Relaxed crystal structures

MnFeOs3 (Cmcm), relaxed in r2SCAN:
{"group": "Cmcm", "cell": {"a": 2.714, "b": 22.846, "c": 4.281}, "sites": [["Mn", "4c", 0, 0.0673, 0.25], ["Fe", "4c", 0, 0.2648, 0.25], ["Os", "4c", 0, 0.4677, 0.25], ["Os", "4c", 0, 0.6691, 0.25], ["Os", "4c", 0, 0.8654, 0.25]]}

Mn3Fe3OsN7 (R3), relaxed in r2SCAN:
{"group": "R3", "cell": {"a": 8.345, "c": 7.773}, "sites": [["Os", "3a", 0, 0, 0], ["Mn", "9b", 0.4232, 0.1472, -0.0206], ["Fe", "9b", 0.5789, 0.867, -0.0116], ["N", "3a", 0, 0, 0.2391], ["N", "9b", 0.048, 0.2308, 0.8989], ["N", "9b", 0.5682, 0.8474, 0.2374]]}

Mn3Fe3OsN7 (R3), no spin, relaxed in r2SCAN:
{"group": "R3", "cell": {"a": 7.871, "c": 7.526}, "sites": [["Os", "3a", 0, 0, 0], ["Mn", "9b", 0.4222, 0.1445, -0.0416], ["Fe", "9b", 0.5835, 0.8622, -0.0302], ["N", "3a", 0, 0, 0.2513], ["N", "9b", 0.0453, 0.2352, 0.8644], ["N", "9b", 0.5741, 0.8558, 0.2175]]}

MnFeOsIr2 (I4mm), relaxed in r2SCAN:
{"group": "I4mm", "cell": {"a": 2.725, "c": 18.218}, "sites": [["Mn", "2a", 0, 0, 0], ["Fe", "2a", 0, 0, 0.1971], ["Ir", "2a", 0, 0, 0.3961], ["Ir", "2a", 0, 0, 0.6003], ["Os", "2a", 0, 0, 0.7933]]}

MnFeOs3 (Cmcm), relaxed in r2SCAN:
{"group": "Cmcm", "cell": {"a": 2.743, "b": 22.596, "c": 4.277}, "sites": [["Mn", "4c", 0, 0.063, 0.25], ["Fe", "4c", 0, 0.8653, 0.25], ["Os", "4c", 0, 0.267, 0.25], ["Os", "4c", 0, 0.4652, 0.25], ["Os", "4c", 0, 0.6627, 0.25]]}

MnFeOsIr (P21/m), relaxed in r2SCAN:
{"group": "P2_1/m", "cell": {"a": 5.255, "b": 4.277, "c": 9.427, "beta": 93.27}, "sites": [["Mn", "2e", 0.2355, 0.25, 0.078], ["Mn", "2e", 0.7346, 0.25, 0.5784], ["Fe", "2e", 0.4902, 0.25, 0.8321], ["Fe", "2e", 0.9895, 0.25, 0.3272], ["Os", "2e", 0.7407, 0.25, 0.0808], ["Os", "2e", 0.9945, 0.25, 0.8316], ["Ir", "2e", 0.2352, 0.25, 0.5814], ["Ir", "2e", 0.4863, 0.25, 0.3256]]}

Mn2FeOs2Ir (Pmma), relaxed in r2SCAN:
{"group": "Pmma", "cell": {"a": 4.294, "b": 8.281, "c": 4.482}, "sites": [["Fe", "2e", 0.25, 0, 0.3214], ["Mn", "4k", 0.25, 0.3324, 0.3167], ["Os", "4k", 0.25, 0.1602, 0.8251], ["Ir", "2f", 0.25, 0.5, 0.8242]]}

MnFeIr2 (Cmcm), relaxed in r2SCAN:
{"group": "Cmcm", "cell": {"a": 5.669, "b": 8.888, "c": 4.288}, "sites": [["Mn", "4c", 0, 0.1509, 0.25], ["Fe", "4c", 0, 0.6528, 0.25], ["Ir", "8g", 0.2484, 0.4007, 0.25]]}

Mn2FeOs2Ir (P4/mmm), relaxed in r2SCAN:
{"group": "P4/mmm", "cell": {"a": 2.714, "c": 10.81}, "sites": [["Ir", "1a", 0, 0, 0], ["Mn", "2h", 0.5, 0.5, 0.1682], ["Os", "2g", 0, 0, 0.3393], ["Fe", "1d", 0.5, 0.5, 0.5]]}

Mn2FeOs2Ir (C2/m), relaxed in r2SCAN:
{"group": "C2/m", "cell": {"a": 8.931, "b": 5.501, "c": 7.079, "beta": 114.28}, "sites": [["Mn", "2a", 0, 0, 0], ["Mn", "2b", 0, 0.5, 0], ["Ir", "4e", 0.25, 0.25, 0], ["Mn", "4i", 0.2911, 0, 0.332], ["Fe", "4i", 0.7906, 0, 0.3323], ["Os", "8j", 0.5413, 0.2519, 0.3413]]}
